Relaxed structures from a DFT study of WCl6 adsorbed on α-quartz SiO2(0001) with 9.7 geminal silanols per nm²

They can include metastable forms and reference structures, such as a clean host or a free molecule. Learned potentials proposed many of the starting structures, and made any amorphous part.

A slab (Cl6H28O84Si35W), relaxed in r2SCAN+rVV10 with the first 56 atoms held:
154
Lattice="12.8783 0 0 -6.4392 11.153 0 0 0 30" pbc="T T F"
O 4.898 0.035 5
H 0.004 0.703 5.009
O 0.299 1.628 5
H 8.283 2.296 5.009
O 8.578 3.221 5
H 3.683 3.89 5.009
O 3.978 4.815 5
H -0.916 5.483 5.009
O -0.621 6.408 5
H 7.363 7.076 5.009
O 7.658 8.001 5
H 2.764 8.669 5.009
O 3.058 9.595 5
H -1.836 10.263 5.009
H 6.634 0.006 5.192
H 2.035 1.599 5.192
H 10.314 3.192 5.192
H 5.714 4.786 5.192
H 1.115 6.379 5.192
H -3.485 7.972 5.192
H 4.794 9.565 5.192
O 7.541 0.274 5.441
O 2.942 1.867 5.441
O -1.658 3.46 5.441
O 6.621 5.053 5.441
O 2.022 6.647 5.441
O -2.578 8.24 5.441
O 5.701 9.833 5.441
Si 4.106 0.968 6.098
Si -0.493 2.562 6.098
Si 7.786 4.155 6.098
Si 3.187 5.748 6.098
Si -1.413 7.341 6.098
Si 6.866 8.935 6.098
Si 2.267 10.528 6.098
O 9.677 0.513 6.697
O 5.077 2.107 6.697
O 0.478 3.7 6.697
O 8.757 5.293 6.697
O 4.157 6.887 6.697
O -0.442 8.48 6.697
O -5.042 10.073 6.697
O -0.869 1.538 7.291
O 7.41 3.131 7.291
O 2.81 4.724 7.291
O -1.789 6.317 7.291
O 6.49 7.911 7.291
O 1.891 9.504 7.291
O -2.709 11.097 7.291
Si 10.744 0.739 7.89
Si 6.144 2.333 7.89
Si 1.545 3.926 7.89
Si -3.054 5.519 7.89
Si 5.224 7.113 7.89
Si 0.625 8.706 7.89
Si -3.974 10.299 7.89
O 6.616 0.914 8.489
O 2.018 2.506 8.485
O 10.298 4.097 8.479
O 5.698 5.694 8.486
O 1.097 7.285 8.482
O -3.503 8.879 8.486
O 4.778 10.473 8.486
O 10.061 1.572 9.093
O 5.466 3.17 9.095
O 0.867 4.762 9.095
O 9.147 6.352 9.097
O 4.546 7.948 9.096
O -0.051 9.541 9.097
O -4.654 11.134 9.094
Si 1.747 1.475 9.698
Si 10.021 3.067 9.692
Si 5.427 4.663 9.7
Si 0.829 6.256 9.698
Si -3.771 7.847 9.7
Si 4.509 9.442 9.7
Si -0.092 11.034 9.702
O 4.894 0.085 10.378
O 0.293 1.685 10.371
O 8.567 3.281 10.36
O 3.975 4.874 10.375
O -0.623 6.464 10.374
O 7.654 8.053 10.377
O 3.058 9.651 10.379
O 7.49 0.117 10.822
O 2.89 1.708 10.818
O -1.72 3.302 10.815
O 6.567 4.899 10.823
O 1.974 6.5 10.813
O -2.629 8.084 10.819
O 5.653 9.679 10.818
Si 4.187 1.027 11.487
Si -0.416 2.631 11.476
Si 7.869 4.216 11.48
Si 3.269 5.818 11.483
Si -1.33 7.403 11.485
Si 6.95 8.997 11.486
Si 2.35 10.59 11.489
O 9.858 0.532 11.995
O 5.261 2.12 11.986
O 0.644 3.742 11.963
O 8.941 5.309 11.986
O 4.34 6.909 11.993
O -0.261 8.498 11.992
O -4.855 10.089 11.988
O 3.739 0.201 12.802
O -0.857 1.805 12.795
O 7.431 3.376 12.789
O 2.811 4.991 12.794
O -1.78 6.574 12.798
O 6.498 8.174 12.802
O 1.899 9.759 12.802
Si 10.775 0.895 13.283
Si 6.174 2.482 13.277
Si 1.562 4.074 13.259
Si -3.029 5.667 13.282
Si 5.25 7.266 13.288
Si 0.648 8.855 13.287
Si -3.95 10.447 13.286
O 2.31 2.799 13.913
O 6.899 1.236 14.008
O -2.288 4.419 13.995
O 5.993 6.019 14.001
O 1.385 7.604 14.002
O -3.208 9.199 14.001
O 5.08 10.799 13.994
H 1.89 1.946 14.142
H 6.491 0.365 14.187
H 10.182 3.55 14.185
H 5.588 5.145 14.183
H 0.975 6.737 14.19
H -3.617 8.33 14.189
H 4.67 9.932 14.187
O 1.559 0.187 14.292
H 8.899 1.594 14.292
O 9.853 1.79 14.296
H 4.306 3.207 14.283
O 5.259 3.407 14.268
H -0.316 4.752 14.279
O 0.637 4.952 14.284
H 7.969 6.37 14.282
O 8.923 6.565 14.289
H 3.374 7.965 14.295
O 4.327 8.164 14.296
H -1.231 9.558 14.288
O -0.277 9.755 14.293
H -5.834 11.143 14.285
Cl 3.169 4.77 16.475
Cl 3.755 1.568 16.625
Cl 0.712 2.659 16.813
W 2.657 3.084 17.95
Cl 4.604 3.504 19.08
Cl 1.552 4.596 19.267
Cl 2.157 1.42 19.441

A slab (Cl6H28O84Si35W), relaxed in r2SCAN+rVV10 with the first 56 atoms held:
154
Lattice="12.8783 0 0 -6.4392 11.153 0 0 0 30" pbc="T T F"
O 4.898 0.035 5
H 0.004 0.703 5.009
O 0.299 1.628 5
H 8.283 2.296 5.009
O 8.578 3.221 5
H 3.683 3.89 5.009
O 3.978 4.815 5
H -0.916 5.483 5.009
O -0.621 6.408 5
H 7.363 7.076 5.009
O 7.658 8.001 5
H 2.764 8.669 5.009
O 3.058 9.595 5
H -1.836 10.263 5.009
H 6.634 0.006 5.192
H 2.035 1.599 5.192
H 10.314 3.192 5.192
H 5.714 4.786 5.192
H 1.115 6.379 5.192
H -3.485 7.972 5.192
H 4.794 9.565 5.192
O 7.541 0.274 5.441
O 2.942 1.867 5.441
O -1.658 3.46 5.441
O 6.621 5.053 5.441
O 2.022 6.647 5.441
O -2.578 8.24 5.441
O 5.701 9.833 5.441
Si 4.106 0.968 6.098
Si -0.493 2.562 6.098
Si 7.786 4.155 6.098
Si 3.187 5.748 6.098
Si -1.413 7.341 6.098
Si 6.866 8.935 6.098
Si 2.267 10.528 6.098
O 9.677 0.513 6.697
O 5.077 2.107 6.697
O 0.478 3.7 6.697
O 8.757 5.293 6.697
O 4.157 6.887 6.697
O -0.442 8.48 6.697
O -5.042 10.073 6.697
O -0.869 1.538 7.291
O 7.41 3.131 7.291
O 2.81 4.724 7.291
O -1.789 6.317 7.291
O 6.49 7.911 7.291
O 1.891 9.504 7.291
O -2.709 11.097 7.291
Si 10.744 0.739 7.89
Si 6.144 2.333 7.89
Si 1.545 3.926 7.89
Si -3.054 5.519 7.89
Si 5.224 7.113 7.89
Si 0.625 8.706 7.89
Si -3.974 10.299 7.89
O 6.617 0.914 8.486
O 2.019 2.504 8.478
O 10.297 4.101 8.488
O 5.697 5.692 8.482
O 1.096 7.286 8.488
O -3.503 8.879 8.486
O 4.776 10.473 8.488
O 10.066 1.576 9.095
O 5.467 3.169 9.095
O 0.868 4.758 9.097
O 9.145 6.355 9.095
O 4.548 7.947 9.097
O -0.055 9.542 9.094
O -4.655 11.132 9.094
Si 1.745 1.475 9.692
Si 10.028 3.069 9.702
Si 5.43 4.663 9.699
Si 0.828 6.253 9.7
Si -3.77 7.848 9.7
Si 4.509 9.441 9.703
Si -0.09 11.036 9.7
O 4.899 0.095 10.381
O 0.292 1.688 10.364
O 8.577 3.278 10.381
O 3.979 4.873 10.377
O -0.626 6.453 10.375
O 7.66 8.056 10.385
O 3.057 9.644 10.381
O 7.495 0.117 10.816
O 2.884 1.713 10.813
O -1.709 3.304 10.823
O 6.576 4.906 10.813
O 1.97 6.489 10.82
O -2.623 8.087 10.815
O 5.654 9.679 10.82
Si 4.186 1.042 11.481
Si -0.406 2.624 11.481
Si 7.87 4.224 11.486
Si 3.269 5.812 11.487
Si -1.327 7.403 11.481
Si 6.95 8.999 11.491
Si 2.35 10.588 11.489
O 9.864 0.526 11.989
O 5.241 2.156 11.974
O 0.664 3.717 11.988
O 8.942 5.316 11.993
O 4.335 6.91 11.993
O -0.246 8.491 11.976
O -4.86 10.095 11.998
O 3.74 0.217 12.799
O -0.845 1.785 12.791
O 7.411 3.402 12.8
O 2.822 4.982 12.8
O -1.779 6.586 12.8
O 6.495 8.172 12.804
O 1.898 9.762 12.803
Si 10.775 0.893 13.279
Si 6.166 2.482 13.267
Si 1.572 4.076 13.284
Si -3.027 5.678 13.287
Si 5.244 7.266 13.289
Si 0.649 8.851 13.28
Si -3.944 10.458 13.286
O 6.916 1.203 13.911
O 2.31 2.828 14.001
O -2.286 4.434 14.006
O 5.984 6.015 14
O 1.392 7.606 14
O -3.198 9.209 13.995
O 5.06 10.802 14.016
H 6.491 0.351 14.136
H 1.9 1.96 14.19
H 10.19 3.557 14.178
H 5.575 5.149 14.194
H 0.984 6.737 14.187
H -3.607 8.341 14.184
H 4.649 9.933 14.197
H 0.619 0 14.299
O 1.572 0.197 14.301
H 8.908 1.619 14.28
O 9.859 1.825 14.263
H 4.299 3.157 14.306
O 5.253 3.352 14.309
H -0.309 4.782 14.283
O 0.645 4.976 14.289
H 7.973 6.382 14.288
O 8.926 6.58 14.291
H 3.366 7.968 14.292
O 4.32 8.164 14.297
H -1.249 9.543 14.262
O -0.295 9.739 14.276
Cl 2.066 10.752 16.356
Cl 7.85 2.769 16.723
Cl 5.446 0.61 16.837
W 7.437 0.87 17.943
Cl 9.427 1.146 19.042
Cl 0.574 10.126 19.152
Cl 6.387 2.126 19.543

A slab (Cl6H28O84Si35W), relaxed in r2SCAN+rVV10 with the first 56 atoms held:
154
Lattice="12.8783 0 0 -6.4392 11.153 0 0 0 30" pbc="T T F"
O 4.898 0.035 5
H 0.004 0.703 5.009
O 0.299 1.628 5
H 8.283 2.296 5.009
O 8.578 3.221 5
H 3.683 3.89 5.009
O 3.978 4.815 5
H -0.916 5.483 5.009
O -0.621 6.408 5
H 7.363 7.076 5.009
O 7.658 8.001 5
H 2.764 8.669 5.009
O 3.058 9.595 5
H -1.836 10.263 5.009
H 6.634 0.006 5.192
H 2.035 1.599 5.192
H 10.314 3.192 5.192
H 5.714 4.786 5.192
H 1.115 6.379 5.192
H -3.485 7.972 5.192
H 4.794 9.565 5.192
O 7.541 0.274 5.441
O 2.942 1.867 5.441
O -1.658 3.46 5.441
O 6.621 5.053 5.441
O 2.022 6.647 5.441
O -2.578 8.24 5.441
O 5.701 9.833 5.441
Si 4.106 0.968 6.098
Si -0.493 2.562 6.098
Si 7.786 4.155 6.098
Si 3.187 5.748 6.098
Si -1.413 7.341 6.098
Si 6.866 8.935 6.098
Si 2.267 10.528 6.098
O 9.677 0.513 6.697
O 5.077 2.107 6.697
O 0.478 3.7 6.697
O 8.757 5.293 6.697
O 4.157 6.887 6.697
O -0.442 8.48 6.697
O -5.042 10.073 6.697
O -0.869 1.538 7.291
O 7.41 3.131 7.291
O 2.81 4.724 7.291
O -1.789 6.317 7.291
O 6.49 7.911 7.291
O 1.891 9.504 7.291
O -2.709 11.097 7.291
Si 10.744 0.739 7.89
Si 6.144 2.333 7.89
Si 1.545 3.926 7.89
Si -3.054 5.519 7.89
Si 5.224 7.113 7.89
Si 0.625 8.706 7.89
Si -3.974 10.299 7.89
O 6.614 0.913 8.488
O 2.018 2.506 8.484
O 10.298 4.098 8.48
O 5.698 5.693 8.483
O 1.095 7.285 8.483
O -3.503 8.877 8.483
O 4.777 10.472 8.485
O 10.062 1.572 9.094
O 5.467 3.169 9.095
O 0.868 4.761 9.095
O 9.147 6.353 9.097
O 4.547 7.947 9.097
O -0.051 9.541 9.097
O -4.651 11.132 9.096
Si 1.748 1.474 9.698
Si 10.024 3.068 9.693
Si 5.429 4.663 9.699
Si 0.83 6.256 9.699
Si -3.769 7.849 9.7
Si 4.51 9.442 9.701
Si -0.092 11.034 9.702
O 4.895 0.085 10.38
O 0.292 1.678 10.368
O 8.571 3.28 10.365
O 3.978 4.874 10.376
O -0.62 6.461 10.382
O 7.661 8.057 10.383
O 3.06 9.65 10.38
O 7.492 0.118 10.82
O 2.89 1.71 10.818
O -1.714 3.302 10.815
O 6.571 4.901 10.819
O 1.977 6.5 10.812
O -2.622 8.088 10.813
O 5.655 9.68 10.817
Si 4.188 1.03 11.487
Si -0.412 2.624 11.474
Si 7.871 4.22 11.479
Si 3.271 5.817 11.484
Si -1.328 7.407 11.486
Si 6.951 9.001 11.489
Si 2.351 10.592 11.488
O 9.86 0.534 11.994
O 5.262 2.123 11.985
O 0.658 3.725 11.96
O 8.942 5.313 11.984
O 4.34 6.909 11.995
O -0.257 8.501 11.991
O -4.86 10.098 11.995
O 3.738 0.209 12.805
O -0.856 1.801 12.794
O 7.429 3.385 12.79
O 2.813 4.987 12.792
O -1.785 6.586 12.801
O 6.498 8.176 12.803
O 1.901 9.764 12.802
Si 10.774 0.896 13.284
Si 6.174 2.486 13.276
Si 1.559 4.08 13.262
Si -3.032 5.675 13.281
Si 5.25 7.268 13.29
Si 0.651 8.859 13.287
Si -3.951 10.456 13.291
O 6.902 1.24 14.005
O 2.294 2.822 13.96
O -2.287 4.426 13.993
O 5.993 6.022 14.005
O 1.385 7.61 14.006
O -3.211 9.206 14.003
O 5.073 10.802 14.002
H 6.495 0.368 14.182
H 1.881 1.959 14.166
H 10.184 3.556 14.179
H -0.335 4.776 14.245
H 5.587 5.15 14.186
H 0.975 6.739 14.18
H -3.62 8.337 14.189
H 4.665 9.932 14.188
O 1.563 0.198 14.3
H 8.899 1.602 14.291
O 9.853 1.799 14.291
H 4.305 3.21 14.287
O 5.258 3.408 14.269
O 0.618 4.982 14.252
H 7.963 6.371 14.281
O 8.918 6.568 14.288
H 3.374 7.966 14.3
O 4.326 8.167 14.297
H -1.23 9.562 14.284
O -0.276 9.761 14.29
H -5.829 11.152 14.298
Cl 3.206 5.083 16.288
Cl 3.746 1.919 16.869
Cl 0.732 3.052 16.938
W 2.686 3.619 17.986
Cl 4.653 4.167 19.025
Cl 1.607 5.319 19.075
Cl 2.19 2.198 19.711
